Relaxed structures from a DFT study of the recoil ejection of O from the surface of bare amorphous HfO2

They can include metastable forms, forms that only their symmetry keeps from distorting, and reference structures, such as a clean host or a free molecule. Many lattices were held, and may come from another functional. Learned potentials proposed many of the starting structures, and made any amorphous part.

A slab (6 H, 28 Hf and 59 O atoms), relaxed in r2SCAN with the first 49 atoms held:
93
Lattice="11.0452 0 0 -0.3012 10.8187 0 0 0 25.1" pbc="T T F"
H 3.936 6.808 2
O 4.146 7.474 2.655
H 0.503 1.544 3.021
H 2.618 3.776 3.006
O 1.034 0.885 3.479
O 1.971 3.436 3.627
H 6.892 8.544 3.691
O 1.544 9.102 3.869
O 9.528 8.735 4.066
Hf 3.057 7.979 4.209
H 4.377 10.627 4.22
O 2.018 6.307 4.3
O 4.565 9.685 4.312
O 6.901 8.257 4.61
Hf -0.088 9.996 4.559
O 10.165 4.413 4.75
Hf 2.333 1.742 4.914
O 4.261 1.959 4.916
Hf 1.026 4.792 4.981
H 6.879 6.044 4.958
O 9.872 0.572 5.287
O 6.962 5.309 5.578
O 7.57 2.533 5.751
Hf 8.725 8.243 5.782
O 1.72 0.124 5.932
Hf 5.617 9.168 6.042
O 1.548 3.061 6.129
Hf 8.717 4.309 6.109
O 3.958 7.954 6.117
Hf 5.618 2.347 6.356
O 9.403 6.454 6.389
O 10.53 9.066 6.431
O 5.564 0.263 6.567
Hf 8.797 1.012 6.78
O 7.66 9.826 6.836
O 0.983 5.385 6.872
O 5.046 4.194 6.951
O 6.887 7.56 6.973
O 9.74 2.813 7.215
Hf 6.206 5.764 7.69
O 1.466 8.172 7.661
Hf 0.732 10.249 7.7
Hf -0.152 6.857 7.828
Hf 0.517 3.438 7.92
O 7.726 4.499 7.956
O 4.279 2.079 8.061
O 6.846 1.814 8.203
Hf 3.387 7.977 8.179
O 5.192 9.052 8.168
O 9.953 0.189 8.285
O 4.153 6.135 8.337
O 0.986 1.496 8.378
O 2.834 10.185 8.486
Hf 5.104 0.276 8.621
O 10.309 5.052 8.597
Hf 3.988 3.956 8.719
Hf 7.377 8.719 8.748
O 9.428 8.085 8.851
O 2.014 4.15 9.164
O 6.765 6.893 9.406
O 5.725 4.431 9.626
O 6.651 10.425 9.583
Hf 7.399 3.091 9.653
O 0.487 9.919 9.775
O 0.493 6.809 9.892
Hf 10.745 1.034 10.022
O -0.08 3.122 10.171
O 3.036 8.138 10.255
O 8.743 1.648 10.399
O 4.431 0.322 10.496
O 3.762 2.984 10.555
Hf 10.314 5.108 10.573
O 8.349 4.686 10.694
Hf 10.242 8.567 10.798
O 7.927 8.66 10.936
Hf 2.342 10.195 10.899
Hf 1.889 3.319 11.031
O 1.539 1.284 11.114
O 6.264 2.487 11.195
Hf 7.541 6.518 11.193
Hf 1.96 6.804 11.282
Hf 7.645 10.766 11.262
O 9.677 10.437 11.431
O 3.351 5.323 11.563
O 9.548 6.765 11.59
Hf 5.033 4.179 11.792
O 0.854 4.959 11.808
O 0.979 8.434 11.927
Hf 4.928 1.073 12.316
O 6.238 5.709 12.332
O 6.64 0.141 12.674
O 3.11 10.625 12.652
O 4.489 2.846 13.132
